Relaxed surfaces of LaCu4 (I-4m2)

Miller indices refer to the conventional cell with roughly a = 8.9 Å, c = 19.2 Å. A slab's termination, or an adsorbate's site, needn't be the most stable one. Unless it was free, the lattice is the bulk crystal's, which may come from another functional.

A (112) slab (72 Cu and 18 La atoms), relaxed in r2SCAN with the first 66 atoms held:
90
Lattice="11.3924 0 0 0 12.5179 0 0 0 26.1391" pbc="T T F"
Cu 7.98 0.824 6.839
Cu 2.245 2.288 6.854
Cu 5.756 8.945 7.142
Cu 11.24 6.608 7.227
Cu 10.14 4.489 7.393
Cu 3.5 4.3 7.584
Cu 3.461 8.54 7.61
Cu 4.328 10.909 7.557
Cu 9.19 11.313 7.555
La 5.134 1.531 7.756
La 10.801 1.512 7.812
Cu 7.922 3.124 7.831
La 7.817 6.292 7.808
Cu 2.216 12.516 7.91
Cu 2.26 6.385 7.951
Cu 6.738 11.486 8.047
Cu 1.098 4.195 8.096
Cu 1.078 8.513 8.099
Cu 7.884 9.324 8.091
Cu 0.119 10.907 8.324
Cu 4.714 6.614 8.381
Cu 10.144 8.754 8.444
Cu 5.755 4.398 8.518
Cu 2.422 10.311 8.97
Cu 8.092 0.947 9.183
Cu 2.343 2.21 9.165
Cu 9.569 3.697 9.523
Cu 3.959 12.059 9.684
Cu 2.71 7.872 9.929
La 5.426 9.388 9.899
La 11.232 6.259 9.971
Cu 8.281 8.02 10.139
La 3.357 4.726 10.449
Cu 6.261 6.259 10.39
Cu 0.577 9.388 10.372
La 9.112 10.985 10.412
Cu 6.208 0 10.472
Cu 0.499 3.129 10.49
Cu 4.188 1.761 10.723
La 1.237 0 10.89
Cu 9.759 1.613 10.933
La 7.043 3.129 10.963
Cu 8.51 5.8 11.178
Cu 2.836 10.015 11.392
Cu 10.003 4.023 11.839
Cu 4.397 7.235 11.8
Cu 10.119 8.408 11.811
Cu 7.822 0.459 12.224
Cu 2.331 2.503 12.159
Cu 6.778 10.757 12.426
Cu 0.938 4.646 12.624
Cu 11.381 10.369 12.641
Cu 5.706 5.283 12.66
Cu 0.009 2.236 12.759
La 4.515 0 13.046
Cu 10.211 0.071 13.046
Cu 4.515 3.081 13.046
Cu 10.211 6.188 13.046
La 1.672 7.792 13.011
Cu 4.515 9.437 13.046
La 7.358 7.792 13.08
Cu 9.021 2.236 13.332
Cu 3.324 5.283 13.431
Cu 8.092 4.646 13.468
Cu 9.041 10.369 13.45
Cu 2.253 10.757 13.666
Cu 1.174 0.437 13.871
Cu 6.688 2.46 13.945
Cu 10.429 4.045 14.219
Cu 4.654 7.217 14.267
Cu 10.322 8.4 14.273
Cu 6.223 10.144 14.666
Cu 0.559 5.699 14.977
Cu 10.63 1.604 15.108
La 1.993 3.026 15.094
La 7.882 0.152 15.348
Cu 4.83 1.679 15.358
Cu 8.504 3.297 15.519
La 5.708 4.725 15.535
Cu 2.911 12.431 15.47
Cu 2.753 6.423 15.551
Cu 8.456 9.343 15.615
La 11.272 10.946 15.572
Cu 0.837 7.979 15.813
Cu 6.486 7.871 15.906
La 3.73 9.338 16.116
Cu 5.162 11.896 16.135
La 9.385 6.382 16.161
Cu 10.714 3.654 16.511
Cu 6.642 10.147 16.991

A (112) slab (72 Cu and 18 La atoms), relaxed in r2SCAN with the first 59 atoms held:
90
Lattice="11.3924 0 0 0 12.5179 0 0 0 26.1391" pbc="T T F"
Cu 6.645 10.152 6.648
Cu 10.716 3.651 7.128
La 9.387 6.385 7.478
La 3.733 9.342 7.525
Cu 5.171 11.902 7.505
Cu 6.488 7.875 7.733
Cu 0.839 7.985 7.828
Cu 8.458 9.346 8.025
Cu 8.506 3.306 8.117
La 5.707 4.737 8.097
Cu 2.753 6.427 8.087
La 11.278 10.961 8.076
Cu 2.922 12.436 8.163
La 7.88 0.165 8.296
Cu 4.846 1.689 8.291
Cu 10.637 1.604 8.535
La 1.998 3.036 8.54
Cu 0.559 5.704 8.663
Cu 6.227 10.148 8.973
Cu 10.431 4.045 9.42
Cu 4.653 7.219 9.373
Cu 10.324 8.404 9.366
Cu 6.699 2.503 9.707
Cu 1.208 0.459 9.772
Cu 2.253 10.757 9.973
Cu 8.092 4.646 10.171
Cu 3.324 5.283 10.208
Cu 9.041 10.369 10.189
Cu 9.021 2.236 10.307
La 4.515 0 10.593
Cu 10.211 0.071 10.593
Cu 4.515 3.081 10.593
Cu 10.211 6.188 10.593
La 1.672 7.792 10.628
La 7.358 7.792 10.559
Cu 4.515 9.437 10.593
Cu 0.009 2.236 10.88
Cu 0.938 4.646 11.015
Cu 5.706 5.283 10.979
Cu 11.381 10.369 10.998
Cu 6.778 10.757 11.213
Cu 7.822 0.459 11.415
Cu 2.331 2.503 11.48
Cu 10.003 4.023 11.8
Cu 4.397 7.235 11.839
Cu 10.119 8.408 11.828
Cu 2.836 10.015 12.247
Cu 8.51 5.8 12.461
La 1.237 0 12.749
Cu 9.759 1.613 12.706
La 7.043 3.129 12.676
Cu 4.188 1.761 12.916
Cu 0.499 3.129 13.149
Cu 6.208 0 13.167
La 3.357 4.726 13.19
Cu 6.261 6.259 13.249
La 9.112 10.985 13.227
Cu 0.577 9.388 13.267
Cu 8.281 8.02 13.5
La 11.166 6.285 13.714
Cu 2.687 7.888 13.702
La 5.394 9.386 13.723
Cu 3.935 12.06 13.896
Cu 9.568 3.686 14.12
Cu 8.09 0.949 14.456
Cu 2.34 2.215 14.471
Cu 2.409 10.319 14.665
Cu 5.746 4.4 15.121
Cu 4.698 6.616 15.247
Cu 10.132 8.782 15.247
Cu 0.114 10.92 15.318
Cu 1.088 4.197 15.536
Cu 1.068 8.525 15.549
Cu 7.863 9.324 15.533
Cu 6.73 11.484 15.589
Cu 2.217 0.006 15.721
Cu 2.243 6.394 15.682
La 10.796 1.513 15.833
Cu 7.911 3.128 15.807
La 7.788 6.302 15.845
La 5.125 1.527 15.869
Cu 3.454 8.549 16.021
Cu 3.49 4.311 16.055
Cu 4.31 10.939 16.056
Cu 9.179 11.306 16.085
Cu 10.13 4.513 16.243
Cu 11.232 6.632 16.451
Cu 5.74 8.994 16.491
Cu 7.971 0.824 16.797
Cu 2.241 2.295 16.782

A (112) slab with H added as an adsorbate (72 Cu, 1 H and 18 La atoms), relaxed in r2SCAN with the first 66 atoms held:
91
Lattice="11.3924 0 0 0 12.5179 0 0 0 26.1391" pbc="T T F"
Cu 7.98 0.824 6.839
Cu 2.245 2.288 6.854
Cu 5.756 8.945 7.142
Cu 11.24 6.608 7.227
Cu 10.14 4.489 7.393
Cu 3.5 4.3 7.584
Cu 3.461 8.54 7.61
Cu 4.328 10.909 7.557
Cu 9.19 11.313 7.555
La 5.134 1.531 7.756
La 10.801 1.512 7.812
Cu 7.922 3.124 7.831
La 7.817 6.292 7.808
Cu 2.216 12.516 7.91
Cu 2.26 6.385 7.951
Cu 6.738 11.486 8.047
Cu 1.098 4.195 8.096
Cu 1.078 8.513 8.099
Cu 7.884 9.324 8.091
Cu 0.119 10.907 8.324
Cu 4.714 6.614 8.381
Cu 10.144 8.754 8.444
Cu 5.755 4.398 8.518
Cu 2.422 10.311 8.97
Cu 8.092 0.947 9.183
Cu 2.343 2.21 9.165
Cu 9.569 3.697 9.523
Cu 3.959 12.059 9.684
Cu 2.71 7.872 9.929
La 5.426 9.388 9.899
La 11.232 6.259 9.971
Cu 8.281 8.02 10.139
La 3.357 4.726 10.449
Cu 6.261 6.259 10.39
Cu 0.577 9.388 10.372
La 9.112 10.985 10.412
Cu 6.208 0 10.472
Cu 0.499 3.129 10.49
Cu 4.188 1.761 10.723
La 1.237 0 10.89
Cu 9.759 1.613 10.933
La 7.043 3.129 10.963
Cu 8.51 5.8 11.178
Cu 2.836 10.015 11.392
Cu 10.003 4.023 11.839
Cu 4.397 7.235 11.8
Cu 10.119 8.408 11.811
Cu 7.822 0.459 12.224
Cu 2.331 2.503 12.159
Cu 6.778 10.757 12.426
Cu 0.938 4.646 12.624
Cu 11.381 10.369 12.641
Cu 5.706 5.283 12.66
Cu 0.009 2.236 12.759
La 4.515 0 13.046
Cu 10.211 0.071 13.046
Cu 4.515 3.081 13.046
Cu 10.211 6.188 13.046
La 1.672 7.792 13.011
Cu 4.515 9.437 13.046
La 7.358 7.792 13.08
Cu 9.021 2.236 13.332
Cu 3.324 5.283 13.431
Cu 8.092 4.646 13.468
Cu 9.041 10.369 13.45
Cu 2.253 10.757 13.666
Cu 1.171 0.444 13.873
Cu 6.685 2.464 13.951
Cu 10.448 4.063 14.233
Cu 4.647 7.235 14.272
Cu 10.352 8.384 14.3
Cu 6.207 10.144 14.669
Cu 0.514 5.812 14.99
Cu 10.622 1.609 15.11
La 1.966 3.057 15.094
La 7.878 0.149 15.347
Cu 4.818 1.687 15.352
Cu 8.494 3.301 15.515
La 5.684 4.731 15.539
Cu 2.749 6.412 15.535
Cu 2.915 12.456 15.461
Cu 8.456 9.343 15.608
La 11.318 10.921 15.615
Cu 6.469 7.886 15.901
Cu 0.855 8.021 15.97
Cu 5.155 11.892 16.126
La 9.345 6.371 16.157
La 3.646 9.352 16.169
Cu 10.68 3.645 16.534
H 1.266 9.295 16.951
Cu 6.636 10.149 16.986

A (112) slab with H added as an adsorbate (72 Cu, 1 H and 18 La atoms), relaxed in r2SCAN with the first 66 atoms held:
91
Lattice="11.3924 0 0 0 12.5179 0 0 0 26.1391" pbc="T T F"
Cu 7.98 0.824 6.839
Cu 2.245 2.288 6.854
Cu 5.756 8.945 7.142
Cu 11.24 6.608 7.227
Cu 10.14 4.489 7.393
Cu 3.5 4.3 7.584
Cu 3.461 8.54 7.61
Cu 4.328 10.909 7.557
Cu 9.19 11.313 7.555
La 5.134 1.531 7.756
La 10.801 1.512 7.812
Cu 7.922 3.124 7.831
La 7.817 6.292 7.808
Cu 2.216 12.516 7.91
Cu 2.26 6.385 7.951
Cu 6.738 11.486 8.047
Cu 1.098 4.195 8.096
Cu 1.078 8.513 8.099
Cu 7.884 9.324 8.091
Cu 0.119 10.907 8.324
Cu 4.714 6.614 8.381
Cu 10.144 8.754 8.444
Cu 5.755 4.398 8.518
Cu 2.422 10.311 8.97
Cu 8.092 0.947 9.183
Cu 2.343 2.21 9.165
Cu 9.569 3.697 9.523
Cu 3.959 12.059 9.684
Cu 2.71 7.872 9.929
La 5.426 9.388 9.899
La 11.232 6.259 9.971
Cu 8.281 8.02 10.139
La 3.357 4.726 10.449
Cu 6.261 6.259 10.39
Cu 0.577 9.388 10.372
La 9.112 10.985 10.412
Cu 6.208 0 10.472
Cu 0.499 3.129 10.49
Cu 4.188 1.761 10.723
La 1.237 0 10.89
Cu 9.759 1.613 10.933
La 7.043 3.129 10.963
Cu 8.51 5.8 11.178
Cu 2.836 10.015 11.392
Cu 10.003 4.023 11.839
Cu 4.397 7.235 11.8
Cu 10.119 8.408 11.811
Cu 7.822 0.459 12.224
Cu 2.331 2.503 12.159
Cu 6.778 10.757 12.426
Cu 0.938 4.646 12.624
Cu 11.381 10.369 12.641
Cu 5.706 5.283 12.66
Cu 0.009 2.236 12.759
La 4.515 0 13.046
Cu 10.211 0.071 13.046
Cu 4.515 3.081 13.046
Cu 10.211 6.188 13.046
La 1.672 7.792 13.011
Cu 4.515 9.437 13.046
La 7.358 7.792 13.08
Cu 9.021 2.236 13.332
Cu 3.324 5.283 13.431
Cu 8.092 4.646 13.468
Cu 9.041 10.369 13.45
Cu 2.253 10.757 13.666
Cu 1.165 0.442 13.878
Cu 6.693 2.439 13.938
Cu 10.422 4.045 14.209
Cu 4.65 7.208 14.269
Cu 10.314 8.384 14.28
Cu 6.214 10.14 14.666
Cu 0.532 5.71 14.995
Cu 10.605 1.629 15.119
La 1.989 3.031 15.093
La 7.888 0.117 15.306
Cu 4.821 1.683 15.35
Cu 2.908 12.432 15.469
Cu 8.537 3.302 15.569
La 5.756 4.707 15.556
Cu 2.742 6.419 15.551
Cu 8.456 9.327 15.617
La 11.266 10.947 15.568
Cu 0.83 7.982 15.816
Cu 6.474 7.88 15.894
La 3.726 9.328 16.112
Cu 5.16 11.898 16.132
La 9.317 6.335 16.201
Cu 10.851 3.699 16.494
H 7.917 4.302 16.727
Cu 6.642 10.147 16.988

A (112) slab (72 Cu and 18 La atoms), relaxed in HSE06+D4 with the first 66 atoms held:
90
Lattice="11.3924 0 0 0 12.5179 0 0 0 26.1391" pbc="T T F"
Cu 7.98 0.824 6.839
Cu 2.245 2.288 6.854
Cu 5.756 8.945 7.142
Cu 11.24 6.608 7.227
Cu 10.14 4.489 7.393
Cu 3.5 4.3 7.584
Cu 3.461 8.54 7.61
Cu 4.328 10.909 7.557
Cu 9.19 11.313 7.555
La 5.134 1.531 7.756
La 10.801 1.512 7.812
Cu 7.922 3.124 7.831
La 7.817 6.292 7.808
Cu 2.216 12.516 7.91
Cu 2.26 6.385 7.951
Cu 6.738 11.486 8.047
Cu 1.098 4.195 8.096
Cu 1.078 8.513 8.099
Cu 7.884 9.324 8.091
Cu 0.119 10.907 8.324
Cu 4.714 6.614 8.381
Cu 10.144 8.754 8.444
Cu 5.755 4.398 8.518
Cu 2.422 10.311 8.97
Cu 8.092 0.947 9.183
Cu 2.343 2.21 9.165
Cu 9.569 3.697 9.523
Cu 3.959 12.059 9.684
Cu 2.71 7.872 9.929
La 5.426 9.388 9.899
La 11.232 6.259 9.971
Cu 8.281 8.02 10.139
La 3.357 4.726 10.449
Cu 6.261 6.259 10.39
Cu 0.577 9.388 10.372
La 9.112 10.985 10.412
Cu 6.208 0 10.472
Cu 0.499 3.129 10.49
Cu 4.188 1.761 10.723
La 1.237 0 10.89
Cu 9.759 1.613 10.933
La 7.043 3.129 10.963
Cu 8.51 5.8 11.178
Cu 2.836 10.015 11.392
Cu 10.003 4.023 11.839
Cu 4.397 7.235 11.8
Cu 10.119 8.408 11.811
Cu 7.822 0.459 12.224
Cu 2.331 2.503 12.159
Cu 6.778 10.757 12.426
Cu 0.938 4.646 12.624
Cu 11.381 10.369 12.641
Cu 5.706 5.283 12.66
Cu 0.009 2.236 12.759
La 4.515 0 13.046
Cu 10.211 0.071 13.046
Cu 4.515 3.081 13.046
Cu 10.211 6.188 13.046
La 1.672 7.792 13.011
Cu 4.515 9.437 13.046
La 7.358 7.792 13.08
Cu 9.021 2.236 13.332
Cu 3.324 5.283 13.431
Cu 8.092 4.646 13.468
Cu 9.041 10.369 13.45
Cu 2.253 10.757 13.666
Cu 1.221 0.455 13.817
Cu 6.687 2.421 13.896
Cu 10.433 4.039 14.274
Cu 4.662 7.232 14.264
Cu 10.338 8.386 14.278
Cu 6.236 10.131 14.697
Cu 0.577 5.75 14.928
Cu 10.648 1.571 15.13
La 1.997 3.058 15.058
La 7.878 0.114 15.295
Cu 4.818 1.721 15.371
La 5.727 4.717 15.514
La 11.261 10.965 15.545
Cu 2.88 12.456 15.516
Cu 8.479 3.276 15.558
Cu 2.786 6.418 15.611
Cu 8.479 9.314 15.638
Cu 0.846 8.022 15.85
Cu 6.489 7.818 15.928
La 3.744 9.366 16.107
La 9.396 6.35 16.18
Cu 5.172 11.923 16.158
Cu 10.74 3.598 16.606
Cu 6.673 10.15 17.071

A (112) slab with H added as an adsorbate (72 Cu, 1 H and 18 La atoms), relaxed in HSE06+D4 with the first 66 atoms held:
91
Lattice="11.3924 0 0 0 12.5179 0 0 0 26.1391" pbc="T T F"
Cu 7.98 0.824 6.839
Cu 2.245 2.288 6.854
Cu 5.756 8.945 7.142
Cu 11.24 6.608 7.227
Cu 10.14 4.489 7.393
Cu 3.5 4.3 7.584
Cu 3.461 8.54 7.61
Cu 4.328 10.909 7.557
Cu 9.19 11.313 7.555
La 5.134 1.531 7.756
La 10.801 1.512 7.812
Cu 7.922 3.124 7.831
La 7.817 6.292 7.808
Cu 2.216 12.516 7.91
Cu 2.26 6.385 7.951
Cu 6.738 11.486 8.047
Cu 1.098 4.195 8.096
Cu 1.078 8.513 8.099
Cu 7.884 9.324 8.091
Cu 0.119 10.907 8.324
Cu 4.714 6.614 8.381
Cu 10.144 8.754 8.444
Cu 5.755 4.398 8.518
Cu 2.422 10.311 8.97
Cu 8.092 0.947 9.183
Cu 2.343 2.21 9.165
Cu 9.569 3.697 9.523
Cu 3.959 12.059 9.684
Cu 2.71 7.872 9.929
La 5.426 9.388 9.899
La 11.232 6.259 9.971
Cu 8.281 8.02 10.139
La 3.357 4.726 10.449
Cu 6.261 6.259 10.39
Cu 0.577 9.388 10.372
La 9.112 10.985 10.412
Cu 6.208 0 10.472
Cu 0.499 3.129 10.49
Cu 4.188 1.761 10.723
La 1.237 0 10.89
Cu 9.759 1.613 10.933
La 7.043 3.129 10.963
Cu 8.51 5.8 11.178
Cu 2.836 10.015 11.392
Cu 10.003 4.023 11.839
Cu 4.397 7.235 11.8
Cu 10.119 8.408 11.811
Cu 7.822 0.459 12.224
Cu 2.331 2.503 12.159
Cu 6.778 10.757 12.426
Cu 0.938 4.646 12.624
Cu 11.381 10.369 12.641
Cu 5.706 5.283 12.66
Cu 0.009 2.236 12.759
La 4.515 0 13.046
Cu 10.211 0.071 13.046
Cu 4.515 3.081 13.046
Cu 10.211 6.188 13.046
La 1.672 7.792 13.011
Cu 4.515 9.437 13.046
La 7.358 7.792 13.08
Cu 9.021 2.236 13.332
Cu 3.324 5.283 13.431
Cu 8.092 4.646 13.468
Cu 9.041 10.369 13.45
Cu 2.253 10.757 13.666
Cu 1.211 0.455 13.816
Cu 6.686 2.43 13.898
Cu 10.452 4.055 14.286
Cu 4.656 7.258 14.269
Cu 10.373 8.379 14.299
Cu 6.209 10.127 14.702
Cu 0.551 5.851 14.931
Cu 10.643 1.567 15.129
La 1.975 3.082 15.057
La 7.869 0.109 15.301
Cu 4.815 1.73 15.364
La 5.7 4.734 15.516
Cu 2.881 12.5 15.503
Cu 8.468 3.273 15.55
Cu 2.783 6.41 15.594
Cu 8.473 9.322 15.625
La 11.33 10.947 15.599
Cu 6.469 7.833 15.93
Cu 0.854 8.071 15.993
La 9.363 6.339 16.149
Cu 5.154 11.917 16.14
La 3.636 9.388 16.167
Cu 10.704 3.578 16.623
H 1.321 9.421 16.928
Cu 6.652 10.156 17.067
